Relaxed structures: F-43m BeTe(110) on P3121 BaZnO2(01-12)

3 cells of BeTe(110) on 1 of BaZnO2(01-12), with [001] along [2-1-10]; the film is strained by +3.9% and +1.6% in the plane and −1.2% along its normal. The learned potential PET-MAD placed the film on the substrate, for up to three pairs of terminations. DFT then relaxed up to 6 Å on each side of the interface, with the rest of the substrate held and the rest of the film rigid, and the same atoms of each slab alone.

The interface (21 Ba, 30 Be, 42 O, 30 Te and 21 Zn atoms), relaxed in r2SCAN+rVV10:
144
Lattice="5.8628 0 0 0 12.1664 0 0 0 51.2" pbc="T T F"
O 5.494 4.646 6.707
O 2.184 8.601 7.028
Ba 0.951 2.705 7.495
Ba 0.938 6.504 7.606
O 4.271 2.102 7.796
Zn 3.776 8.876 7.787
Ba 0.9 10.531 7.837
Zn 4.161 4.153 7.873
Zn 3.622 0.426 8.021
O 4.136 10.837 7.99
O 2.493 4.559 8.694
O 5.131 8.227 8.874
O 1.939 0.644 9.077
O 5.36 4.191 9.713
Zn 1.229 4.691 10.27
O 1.283 10.137 10.408
Ba 3.809 2.365 10.513
Ba 3.975 6.27 10.501
Zn 0.51 8.388 10.477
O 1.332 6.688 10.613
Ba 3.903 10.457 10.634
Zn 1.193 12.135 10.707
O 5.353 0.359 11.476
O 2.119 3.97 11.812
O 5.044 8.648 12.01
O 2.423 0.03 12.344
Zn 4.147 0.458 13.067
O 4.259 5.894 13.16
Ba 1.014 2.089 13.329
Zn 3.432 4.169 13.294
Ba 1.014 6.25 13.259
Ba 0.904 10.252 13.294
O 4.259 2.444 13.427
Zn 4.147 7.881 13.521
O 2.423 8.308 14.243
O 5.044 11.857 14.578
O 2.112 4.41 14.806
O 5.354 7.959 15.141
Zn 1.215 8.387 15.863
O 1.328 1.656 15.957
Ba 3.945 2.012 16.055
Ba 3.836 6.015 16.09
Ba 3.945 10.017 16.125
Zn 0.501 12.098 16.09
O 1.328 10.373 16.224
Zn 1.215 3.643 16.317
O 5.354 4.071 17.04
O 2.112 7.619 17.374
O 5.044 0.172 17.603
O 2.423 3.721 17.937
Zn 4.147 4.149 18.66
O 4.259 9.585 18.753
Ba 0.904 1.777 18.887
Ba 1.014 5.78 18.922
Zn 3.432 7.86 18.887
Ba 1.014 9.941 18.852
O 4.259 6.135 19.02
Zn 4.147 11.572 19.114
O 2.423 11.999 19.836
O 5.044 3.382 20.171
O 2.048 8.159 20.33
O 5.375 11.567 20.834
Zn 1.272 12.061 21.445
O 1.245 5.483 21.46
O 1.323 1.84 21.612
Ba 3.807 9.629 21.616
Zn 0.764 3.653 21.671
Ba 3.973 5.556 21.722
Ba 3.983 1.697 21.836
Zn 1.14 7.406 21.822
O 5.376 7.821 22.843
O 2.324 11.449 23.04
O 5.472 3.694 23.242
O 2.441 7.722 23.273
O 2.627 3.661 23.48
Ba 1.203 1.766 24.289
Zn 4.037 7.678 24.337
Ba 0.998 9.532 24.276
Ba 1.206 5.576 24.375
Zn 4.13 3.893 24.575
Zn 3.493 11.52 24.619
O 3.758 1.147 25.058
O 3.861 5.872 25.145
O 3.84 9.696 25.101
Be 4.281 1.345 26.484
Be 4.284 5.773 26.608
Be 4.354 9.684 26.58
Te 0.055 11.662 26.819
Te 5.594 3.541 26.854
Te 5.816 7.676 26.914
Te 2.833 1.524 28.61
Te 2.8 5.62 28.638
Be 1.417 3.557 28.736
Te 2.884 9.678 28.656
Be 1.451 7.676 28.809
Be 1.443 11.675 28.787
Be 4.319 1.552 30.616
Be 4.32 5.599 30.623
Be 4.344 9.667 30.645
Te 5.773 3.573 30.659
Te 5.767 7.634 30.69
Te 5.769 11.694 30.678
Te 2.85 1.551 32.613
Be 1.399 3.577 32.614
Te 2.85 5.607 32.613
Be 1.399 7.633 32.614
Te 2.85 9.662 32.613
Be 1.399 11.688 32.614
Be 4.331 1.549 34.586
Te 5.781 3.579 34.585
Be 4.331 5.605 34.586
Te 5.781 7.635 34.585
Be 4.331 9.66 34.586
Te 5.781 11.69 34.585
Te 2.85 1.551 36.557
Be 1.399 3.577 36.558
Te 2.85 5.607 36.557
Be 1.399 7.633 36.558
Te 2.85 9.662 36.557
Be 1.399 11.688 36.558
Be 4.331 1.549 38.53
Te 5.781 3.579 38.529
Be 4.331 5.605 38.53
Te 5.781 7.635 38.529
Be 4.331 9.66 38.53
Te 5.781 11.69 38.529
Te 2.859 1.552 40.492
Be 1.41 3.58 40.481
Te 2.859 5.608 40.492
Be 1.41 7.636 40.481
Te 2.859 9.663 40.492
Be 1.41 11.691 40.481
Be 4.322 1.554 42.505
Te 5.765 3.581 42.453
Be 4.322 5.609 42.505
Te 5.765 7.636 42.453
Be 4.322 9.665 42.505
Te 5.765 11.692 42.453
Be 1.805 3.579 43.911
Be 1.805 7.634 43.911
Be 1.805 11.69 43.911
Te 2.923 1.55 44.518
Te 2.923 5.606 44.518
Te 2.923 9.661 44.518

The strained slab of F-43m BeTe(110) alone (30 Be and 30 Te atoms), relaxed in r2SCAN+rVV10:
60
Lattice="5.8628 0 0 0 12.1664 0 0 0 32" pbc="T T F"
Te 5.847 3.577 7.054
Te 5.846 7.633 7.054
Te 5.847 11.688 7.051
Be 4.729 1.549 7.67
Be 4.73 5.604 7.668
Be 4.729 9.659 7.669
Te 2.829 1.55 9.119
Be 1.386 3.58 9.066
Te 2.828 5.607 9.117
Be 1.384 7.636 9.066
Te 2.828 9.663 9.118
Be 1.383 11.692 9.065
Be 4.33 1.549 11.09
Te 5.783 3.575 11.079
Be 4.329 5.603 11.089
Te 5.782 7.63 11.079
Be 4.33 9.66 11.09
Te 5.782 11.687 11.08
Te 2.842 1.545 13.044
Be 1.392 3.571 13.045
Te 2.842 5.6 13.044
Be 1.392 7.626 13.045
Te 2.842 9.656 13.044
Be 1.392 11.682 13.045
Be 4.323 1.543 15.017
Te 5.774 3.573 15.016
Be 4.323 5.598 15.017
Te 5.774 7.628 15.016
Be 4.323 9.654 15.017
Te 5.774 11.684 15.016
Te 2.842 1.545 16.988
Be 1.392 3.571 16.989
Te 2.842 5.6 16.988
Be 1.392 7.626 16.989
Te 2.842 9.656 16.988
Be 1.392 11.682 16.989
Be 4.323 1.543 18.961
Te 5.774 3.573 18.96
Be 4.323 5.598 18.961
Te 5.774 7.628 18.96
Be 4.323 9.654 18.961
Te 5.774 11.684 18.96
Te 2.851 1.546 20.923
Be 1.402 3.574 20.913
Te 2.851 5.601 20.923
Be 1.402 7.629 20.913
Te 2.851 9.657 20.923
Be 1.402 11.685 20.913
Be 4.314 1.547 22.936
Te 5.758 3.574 22.884
Be 4.314 5.603 22.936
Te 5.758 7.63 22.884
Be 4.314 9.658 22.936
Te 5.758 11.685 22.884
Be 1.798 3.572 24.341
Be 1.798 7.628 24.341
Be 1.798 11.683 24.341
Te 2.915 1.544 24.949
Te 2.915 5.599 24.949
Te 2.915 9.655 24.949
